Relaxed surfaces of TaZr7Hf4N12 (C2/m)

Miller indices refer to the conventional cell with roughly a = 9.1 Å, b = 9.1 Å, c = 7.2 Å, beta = 108.4°. A slab's termination, or an adsorbate's site, needn't be the most stable one. Unless it was free, the lattice is the bulk crystal's, which may come from another functional.

A (001) slab (8 Hf, 24 N, 2 Ta and 14 Zr atoms), relaxed in RPBE:
48
Lattice="6.4849 0 0 -0.0029 6.4849 0 0 0 26.5476" pbc="T T F"
N 3.246 0.003 7.45
N 0.001 3.246 7.45
N 3.244 3.245 7.443
N 0.003 0.003 7.479
Zr 1.623 1.623 7.661
Hf 4.87 1.62 7.677
Hf 1.618 4.871 7.677
Zr 4.865 4.867 7.667
N 1.601 1.602 9.799
N 4.886 1.603 9.804
N 1.601 4.887 9.804
N 4.886 4.889 9.809
Ta 0.004 0.004 9.856
Zr 3.245 0.003 9.859
Zr 0.002 3.245 9.859
Zr 3.243 3.244 9.859
N 0.002 0.002 12.148
Zr 1.619 1.62 12.066
Hf 4.871 1.617 12.072
Hf 1.615 4.872 12.072
Zr 4.867 4.87 12.065
N 3.245 0.002 12.203
N 0 3.245 12.203
N 3.244 3.246 12.185
N 4.866 1.623 14.344
N 1.621 4.866 14.344
N 1.622 1.623 14.363
N 4.864 4.866 14.4
Zr 3.247 3.248 14.482
Hf 6.479 3.251 14.475
Hf 3.248 6.481 14.475
Zr 6.48 6.483 14.482
Zr 1.623 1.624 16.689
Zr 4.864 1.623 16.689
N 3.265 3.266 16.749
N 6.465 3.265 16.743
Zr 1.621 4.865 16.689
Ta 4.862 4.864 16.692
N 3.262 6.466 16.743
N 6.461 6.464 16.739
Zr 0.001 0.001 18.881
Zr 3.243 3.245 18.887
Hf 6.48 3.248 18.871
Hf 3.245 6.482 18.871
N 1.622 1.623 19.104
N 4.865 1.623 19.098
N 1.62 4.866 19.098
N 4.863 4.866 19.069

A (001) slab with CO added as an adsorbate (1 C, 8 Hf, 24 N, 1 O, 2 Ta and 14 Zr atoms), relaxed in RPBE with the first 32 atoms held:
50
Lattice="6.4849 0 0 -0.0029 6.4849 0 0 0 26.5476" pbc="T T F"
N 0.003 0.003 6.229
N 3.246 0.003 6.2
N 0.001 3.246 6.2
N 3.244 3.245 6.193
Zr 1.623 1.623 6.411
Hf 4.87 1.62 6.427
Hf 1.618 4.871 6.427
Zr 4.865 4.867 6.417
N 1.601 1.602 8.549
Ta 0.004 0.004 8.606
Zr 3.245 0.003 8.609
N 4.886 1.603 8.554
Zr 0.002 3.245 8.609
Zr 3.243 3.244 8.609
N 1.601 4.887 8.554
N 4.886 4.889 8.559
Zr 1.619 1.62 10.816
Hf 4.871 1.617 10.822
Hf 1.615 4.872 10.822
Zr 4.867 4.87 10.815
N 0.002 0.002 10.898
N 3.244 3.246 10.935
N 3.245 0.002 10.953
N 0 3.245 10.953
N 1.622 1.623 13.113
N 4.866 1.623 13.094
N 1.621 4.866 13.094
N 4.864 4.866 13.15
Zr 3.247 3.248 13.232
Hf 6.479 3.251 13.225
Hf 3.248 6.481 13.225
Zr 6.48 6.483 13.232
Zr 1.601 1.641 15.447
Zr 4.882 1.641 15.447
Ta 4.888 4.847 15.449
Zr 1.6 4.852 15.447
N 3.265 3.27 15.504
N 6.463 3.267 15.453
N 3.265 6.463 15.483
N 6.459 6.465 15.494
Zr 3.248 3.245 17.634
Zr -0.001 6.482 17.627
Hf 3.245 6.483 17.602
Hf 0.001 3.244 17.724
N 1.648 1.599 17.809
N 4.842 1.599 17.811
N 1.647 4.886 17.811
N 4.849 4.879 17.769
C 0.03 3.207 20.033
O 0.046 3.184 21.192

A (001) slab with CO added as an adsorbate (1 C, 8 Hf, 24 N, 1 O, 2 Ta and 14 Zr atoms), relaxed in RPBE with the first 32 atoms held:
50
Lattice="6.4849 0 0 -0.0029 6.4849 0 0 0 26.5476" pbc="T T F"
N 0.003 0.003 6.229
N 3.246 0.003 6.2
N 0.001 3.246 6.2
N 3.244 3.245 6.193
Zr 1.623 1.623 6.411
Hf 4.87 1.62 6.427
Hf 1.618 4.871 6.427
Zr 4.865 4.867 6.417
N 1.601 1.602 8.549
Ta 0.004 0.004 8.606
Zr 3.245 0.003 8.609
N 4.886 1.603 8.554
Zr 0.002 3.245 8.609
Zr 3.243 3.244 8.609
N 1.601 4.887 8.554
N 4.886 4.889 8.559
Zr 1.619 1.62 10.816
Hf 4.871 1.617 10.822
Hf 1.615 4.872 10.822
Zr 4.867 4.87 10.815
N 0.002 0.002 10.898
N 3.244 3.246 10.935
N 3.245 0.002 10.953
N 0 3.245 10.953
N 1.622 1.623 13.113
N 4.866 1.623 13.094
N 1.621 4.866 13.094
N 4.864 4.866 13.15
Zr 3.247 3.248 13.232
Hf 6.479 3.251 13.225
Hf 3.248 6.481 13.225
Zr 6.48 6.483 13.232
Zr 1.635 1.636 15.445
Zr 4.854 1.638 15.445
Zr 1.635 4.855 15.445
Ta 4.849 4.852 15.445
N 3.266 3.267 15.469
N 6.465 3.269 15.495
N 3.266 6.467 15.495
N 6.458 6.461 15.481
Zr 0.002 0.002 17.614
Hf 6.477 3.249 17.615
Hf 3.246 6.478 17.615
Zr 3.239 3.24 17.733
N 1.605 1.605 17.813
N 4.88 1.605 17.814
N 1.603 4.881 17.814
N 4.873 4.875 17.772
C 3.22 3.216 20.114
O 3.211 3.201 21.27
